Relaxed crystal structures

Be3TiN3 (P63/mmc), relaxed in r2SCAN:
{"group": "P6_3/mmc", "cell": {"a": 2.885, "c": 14.783}, "sites": [["Ti", "2a", 0, 0, 0], ["Be", "4f", "1/3", "2/3", 0.1369], ["Be", "2d", "1/3", "2/3", 0.75], ["N", "4f", "1/3", "2/3", 0.5902], ["N", "2c", "1/3", "2/3", 0.25]]}

Li3SrN3 (P1), relaxed in r2SCAN:
{"group": "P1", "cell": {"a": 3.648, "b": 3.865, "c": 7.42, "alpha": 70.42, "beta": 69.59, "gamma": 89.96}, "sites": [["Sr", "1a", 0, 0, 0], ["Li", "1a", 0.3008, 0.3262, 0.2665], ["Li", "1a", 0.6827, 0.6789, 0.4309], ["Li", "1a", 0.0638, 0.7607, 0.6057], ["N", "1a", 0.271, 0.7993, 0.3053], ["N", "1a", 0.4557, 0.6586, 0.7368], ["N", "1a", 0.5716, 0.5777, 0.8879]]}

ScTi3N3 (Pm-3m), relaxed in r2SCAN:
{"group": "Pm-3m", "cell": {"a": 4.3}, "sites": [["Sc", "1a", 0, 0, 0], ["Ti", "3c", 0, 0.5, 0.5], ["N", "3d", 0.5, 0, 0]]}

ScTi3N3 (Cm), relaxed in r2SCAN:
{"group": "Cm", "cell": {"a": 10.244, "b": 3.072, "c": 5.214, "beta": 103.27}, "sites": [["Sc", "2a", 0.128, 0, 0.384], ["Ti", "2a", 0.8835, 0, 0.6442], ["Ti", "2a", 0.6486, 0, 0.8754], ["Ti", "2a", 0.3705, 0, 0.1592], ["N", "2a", 0.2635, 0, 0.77], ["N", "2a", 0.759, 0, 0.2652], ["N", "2a", 0.5048, 0, 0.5254]]}

Ti3VN3 (Cm), relaxed in PBEsol:
{"group": "Cm", "cell": {"a": 9.756, "b": 2.965, "c": 5.07, "beta": 102.05}, "sites": [["Ti", "2a", 0.125, 0, 0.375], ["Ti", "2a", 0.8757, 0, 0.6208], ["Ti", "2a", 0.6353, 0, 0.8658], ["V", "2a", 0.3626, 0, 0.1392], ["N", "2a", 0.2539, 0, 0.7512], ["N", "2a", 0.7505, 0, 0.2502], ["N", "2a", 0.4994, 0, 0.4951]]}

Sc3TiN3 (Cm), relaxed in PBEsol:
{"group": "Cm", "cell": {"a": 10.436, "b": 3.149, "c": 5.361, "beta": 102.14}, "sites": [["Sc", "2a", 0.125, 0, 0.375], ["Sc", "2a", 0.8787, 0, 0.6246], ["Sc", "2a", 0.637, 0, 0.8607], ["Ti", "2a", 0.3627, 0, 0.1435], ["N", "2a", 0.2554, 0, 0.7613], ["N", "2a", 0.7558, 0, 0.2463], ["N", "2a", 0.4986, 0, 0.4888]]}

Sc3TiN3 (Cm), relaxed in r2SCAN:
{"group": "Cm", "cell": {"a": 10.527, "b": 3.18, "c": 5.404, "beta": 102.21}, "sites": [["Sc", "2a", 0.125, 0, 0.375], ["Sc", "2a", 0.8795, 0, 0.6274], ["Sc", "2a", 0.638, 0, 0.8625], ["Ti", "2a", 0.364, 0, 0.1452], ["N", "2a", 0.2557, 0, 0.763], ["N", "2a", 0.7568, 0, 0.2481], ["N", "2a", 0.4993, 0, 0.491]]}

Sc3ZrN3 (Cm), relaxed in PBEsol:
{"group": "Cm", "cell": {"a": 10.564, "b": 3.202, "c": 5.513, "beta": 100.51}, "sites": [["Sc", "2a", 0.125, 0, 0.375], ["Sc", "2a", 0.8738, 0, 0.6051], ["Sc", "2a", 0.6323, 0, 0.8503], ["Zr", "2a", 0.3659, 0, 0.1237], ["N", "2a", 0.2482, 0, 0.7413], ["N", "2a", 0.7479, 0, 0.2386], ["N", "2a", 0.4985, 0, 0.4903]]}

Sc3ZrN3 (Cm), relaxed in r2SCAN:
{"group": "Cm", "cell": {"a": 10.708, "b": 3.217, "c": 5.556, "beta": 100.92}, "sites": [["Zr", "2a", 0.125, 0, 0.38], ["Sc", "2a", 0.8754, 0, 0.6133], ["Sc", "2a", 0.6351, 0, 0.8622], ["Sc", "2a", 0.3647, 0, 0.1322], ["N", "2a", 0.2506, 0, 0.7493], ["N", "2a", 0.7499, 0, 0.2483], ["N", "2a", 0.5002, 0, 0.5012]]}

ScZr3N3 (Cm), relaxed in PBEsol:
{"group": "Cm", "cell": {"a": 10.66, "b": 3.221, "c": 5.556, "beta": 101}, "sites": [["Sc", "2a", 0.125, 0, 0.375], ["Zr", "2a", 0.8719, 0, 0.609], ["Zr", "2a", 0.6319, 0, 0.8563], ["Zr", "2a", 0.3658, 0, 0.1245], ["N", "2a", 0.2482, 0, 0.7341], ["N", "2a", 0.7456, 0, 0.243], ["N", "2a", 0.4998, 0, 0.4869]]}

ZrTi3N3 (Cm), relaxed in r2SCAN:
{"group": "Cm", "cell": {"a": 10.33, "b": 3.093, "c": 5.241, "beta": 103.62}, "sites": [["Zr", "2a", 0.128, 0, 0.384], ["Ti", "2a", 0.8854, 0, 0.6527], ["Ti", "2a", 0.6487, 0, 0.8836], ["Ti", "2a", 0.3709, 0, 0.1646], ["N", "2a", 0.2656, 0, 0.7779], ["N", "2a", 0.7627, 0, 0.2736], ["N", "2a", 0.5041, 0, 0.5374]]}

ZrTi3N3 (Cm), relaxed in PBEsol:
{"group": "Cm", "cell": {"a": 10.222, "b": 3.069, "c": 5.208, "beta": 103.25}, "sites": [["Zr", "2a", 0.128, 0, 0.384], ["Ti", "2a", 0.8831, 0, 0.644], ["Ti", "2a", 0.6482, 0, 0.8796], ["Ti", "2a", 0.3703, 0, 0.1595], ["N", "2a", 0.2645, 0, 0.7751], ["N", "2a", 0.762, 0, 0.2669], ["N", "2a", 0.5025, 0, 0.5331]]}

ZrTi3N3 (C2/m), relaxed in r2SCAN:
{"group": "C2/m", "cell": {"a": 10.33, "b": 3.095, "c": 10.465, "beta": 103.44}, "sites": [["Zr", "4i", 0.1122, 0, 0.1794], ["Ti", "4i", 0.8688, 0, 0.3131], ["Ti", "4i", 0.6355, 0, 0.4324], ["Ti", "4i", 0.3574, 0, 0.0724], ["N", "4i", 0.2496, 0, 0.3773], ["N", "4i", 0.7472, 0, 0.1249], ["N", "4i", 0.4896, 0, 0.2575]]}
